Relaxed structures from a DFT study of ZrCl4 adsorbed on hydroxylated α-Al2O3(0001), with 15.3 bridging OH per nm²

They can include metastable forms and reference structures, such as a clean host or a free molecule. Learned potentials proposed many of the starting structures, and made any amorphous part.

A slab (Al49Cl4H21O84Zr), relaxed in r2SCAN+rVV10 with the first 35 atoms held:
159
Lattice="12.5758 0 0 -6.2879 10.891 0 0 0 28" pbc="T T F"
Al 0.001 0 5
Al 8.085 1.556 5
Al 3.594 3.112 5
Al -0.897 4.668 5
Al 7.187 6.224 5
Al 2.696 7.78 5
Al -1.796 9.335 5
O 11.002 0.59 5.137
O 1.299 1.069 5.137
O 3.871 1.453 5.137
O 6.511 2.146 5.137
O 9.383 2.625 5.137
O -0.621 3.009 5.137
O 2.019 3.702 5.137
O 4.892 4.181 5.137
O 7.464 4.565 5.137
O -2.472 5.258 5.137
O 0.401 5.737 5.137
O 2.972 6.121 5.137
O 5.612 6.814 5.137
O -4.091 7.293 5.137
O -1.519 7.677 5.137
O 1.121 8.369 5.137
O 3.994 8.848 5.137
O 6.565 9.233 5.137
O -3.37 9.925 5.137
O -0.498 10.404 5.137
O 2.074 10.789 5.137
Al 5.391 1.038 6.002
Al 0.899 2.594 6.002
Al 8.984 4.149 6.002
Al 4.492 5.705 6.002
Al 0.001 7.261 6.002
Al -4.49 8.817 6.002
Al 3.594 10.373 6.002
Al 2.696 0.522 6.278
Al 10.779 2.075 6.281
Al 6.288 3.631 6.283
Al 1.799 5.187 6.283
Al -2.694 6.74 6.278
Al 5.388 8.298 6.281
Al 0.902 9.855 6.281
O 4.272 0.065 7.278
O 6.788 0.56 7.28
O 9.596 0.933 7.277
O -0.213 1.622 7.278
O 2.299 2.112 7.281
O 5.105 2.489 7.28
O 7.868 3.178 7.283
O 10.381 3.67 7.274
O 0.615 4.044 7.276
O 3.38 4.735 7.281
O 5.891 5.227 7.283
O 8.697 5.603 7.28
O -1.115 6.29 7.283
O 1.401 6.782 7.278
O 4.211 7.156 7.281
O 6.971 7.844 7.282
O -3.093 8.341 7.277
O -0.284 8.711 7.279
O 2.48 9.402 7.278
O 4.994 9.893 7.275
O -4.773 10.266 7.283
Al 12.568 -0.001 8.147
Al -1.793 9.339 8.13
Al 8.088 1.554 8.163
Al 3.595 3.117 8.158
Al -0.895 4.661 8.151
Al 7.183 6.22 8.152
Al 2.699 7.78 8.154
Al 5.401 1.048 8.613
Al 0.895 2.598 8.614
Al 8.973 4.137 8.609
Al 4.492 5.704 8.625
Al 0.009 7.258 8.611
Al -4.499 8.819 8.595
Al 3.587 10.378 8.615
O 8.359 0.125 9.465
O 11.188 0.487 9.452
O 1.108 0.944 9.459
O 3.876 1.662 9.461
O 6.697 2.041 9.471
O 9.197 2.518 9.467
O -0.622 3.235 9.463
O 2.207 3.592 9.456
O 4.707 4.071 9.477
O 7.466 4.797 9.471
O -2.29 5.135 9.451
O 0.214 5.629 9.465
O 2.975 6.344 9.472
O 5.801 6.71 9.484
O 8.304 7.204 9.466
O -1.539 7.897 9.46
O 1.308 8.261 9.458
O 3.809 8.744 9.459
O 6.564 9.451 9.469
O -3.18 9.805 9.483
O -0.684 10.303 9.462
Al 2.694 0.528 10.337
Al -2.699 6.702 10.322
Al 10.779 2.083 10.401
Al 6.285 3.627 10.418
Al 1.802 5.181 10.405
Al 5.367 8.308 10.403
Al 0.927 9.86 10.417
Al 12.539 0.04 10.717
Al 8.063 1.576 10.745
Al 3.561 3.114 10.741
Al -0.916 4.694 10.732
Al 7.179 6.237 10.726
Al 2.669 7.796 10.725
Al -1.744 9.348 10.676
H -4.872 9.368 11.353
O 2.4 1.952 11.514
O -0.241 8.88 11.535
O 6.918 0.45 11.593
O 9.614 1.111 11.563
O -0.411 1.545 11.612
O 5.099 2.647 11.582
O 7.662 3.103 11.629
O -2.056 3.576 11.595
O 0.615 4.221 11.572
O 3.153 4.633 11.633
O 6.056 5.123 11.629
O 8.733 5.855 11.572
O -1.33 6.263 11.577
O 1.533 6.671 11.589
H -0.549 6.847 11.596
O 4.206 7.35 11.607
O 6.826 7.814 11.569
O 2.293 9.324 11.614
O 5.148 9.797 11.585
H 3.044 9.939 11.647
O -4.723 10.317 11.598
H 0.335 2.166 11.653
H 8.423 3.706 11.674
H 3.905 5.242 11.706
O -2.282 10.815 11.683
O -2.85 8.355 11.784
H 4.719 0.567 11.863
H -2.356 7.746 12.366
H 7.141 0.206 12.496
H 9.8 1.26 12.49
H 2.494 1.78 12.467
H 5.227 2.838 12.513
H -1.759 3.337 12.476
H 0.802 4.396 12.495
H 6.41 4.835 12.475
H 8.87 6.131 12.489
H 1.821 6.444 12.476
H 4.258 7.701 12.499
H 6.646 7.822 12.518
H -0.188 9.081 12.48
H 5.435 9.703 12.51
Zr -3.527 9.751 13.423
Cl 6.682 9.549 14.282
Cl -1.224 9.766 14.346
Cl 2.63 1.097 14.412
Cl -3.528 7.454 14.431
